Relaxed structures: CaAuZn2Ge

One point defect at a time was put into CaAuZn2Ge: Zn vacancy; Ge-on-Au antisite. The perfect cell has 25 atoms. Its lattice was held, and the atoms relaxed.

A neutral Zn vacancy in CaAuZn2Ge (I4mm), 25-atom cell, relaxed in r2SCAN:
24
Lattice="-6.2359 2.0786 5.5742 -2.0786 -6.2359 5.5742 2.0786 6.2359 5.5742" pbc="T T T"
Ca -0.005 -0.017 0.048
Zn -0.005 2.143 2.617
Zn -2.098 0.015 2.66
Au 0.005 0.084 4.22
Ca -2.083 -2.071 5.484
Ca -2.079 2.079 5.587
Ge -4.157 -4.157 6.749
Ge -4.228 0.002 6.906
Ge 0.071 4.155 6.906
Zn -4.138 -2.094 8.235
Zn -2.055 -0.04 8.221
Zn 0.018 2.029 8.192
Zn -4.175 2.128 8.192
Zn -2.102 4.197 8.221
Au -6.241 -2.163 9.795
Au -2.079 2.079 9.781
Au -2.082 -2.091 9.908
Au -2.075 6.249 9.908
Ca -4.153 -0.007 11.059
Ca -4.152 4.174 11.196
Ge -6.24 -2.017 12.326
Ge -6.232 2.017 12.326
Zn -4.152 2.014 13.765
Zn -6.236 0 13.851

A neutral Zn vacancy in CaAuZn2Ge (I4mm), 25-atom cell, relaxed in PBEsol:
24
Lattice="-6.1922 2.0641 5.5441 -2.0641 -6.1922 5.5441 2.0641 6.1922 5.5441" pbc="T T T"
Ca 0.002 0.012 0.022
Zn 0.006 2.128 2.617
Zn -2.107 0.025 2.657
Au -0.002 0.05 4.182
Ca -2.077 -2.059 5.452
Ca -2.064 2.064 5.546
Ge -4.128 -4.128 6.708
Ge -4.259 0.001 6.882
Ge 0.131 4.128 6.882
Zn 0.01 2.003 8.148
Zn -4.138 2.125 8.148
Zn -4.086 -2.089 8.202
Zn -2.062 -0.047 8.181
Zn -2.066 4.175 8.181
Au -6.19 -2.114 9.726
Au -2.064 2.064 9.729
Au -2.055 -2.075 9.877
Au -2.073 6.203 9.877
Ca -4.116 -0.005 10.996
Ca -4.13 4.116 11.111
Ge -6.182 -1.996 12.243
Ge -6.203 1.996 12.243
Zn -4.134 2 13.705
Zn -6.192 0 13.781

A neutral Ge-on-Au antisite in CaAuZn2Ge (I4mm), 25-atom cell, relaxed in r2SCAN:
{"group": "I4", "cell": {"a": 9.296, "c": 11.148}, "sites": [["Au", "8c", 0.0972, 0.2973, 0.517], ["Ca", "2a", 0, 0, 0.401], ["Ca", "8c", 0.0991, 0.3013, 0.9028], ["Ge", "2a", 0, 0, 0.0234], ["Ge", "2a", 0, 0, 0.7971], ["Ge", "8c", 0.1003, 0.3005, 0.2904], ["Zn", "4b", 0, 0.5, 0.1591], ["Zn", "8c", 0.1007, 0.8015, 0.6621], ["Zn", "8c", 0.1012, 0.7968, 0.1594]]}

A neutral Ge-on-Au antisite in CaAuZn2Ge (I4mm), 25-atom cell, relaxed in PBEsol:
{"group": "I4", "cell": {"a": 9.231, "c": 11.088}, "sites": [["Au", "8c", 0.0976, 0.2977, 0.5168], ["Ca", "2a", 0, 0, 0.401], ["Ca", "8c", 0.0993, 0.3011, 0.9025], ["Ge", "2a", 0, 0, 0.0237], ["Ge", "2a", 0, 0, 0.7972], ["Ge", "8c", 0.1001, 0.3004, 0.2911], ["Zn", "4b", 0, 0.5, 0.1592], ["Zn", "8c", 0.1005, 0.8012, 0.6618], ["Zn", "8c", 0.1012, 0.797, 0.1595]]}
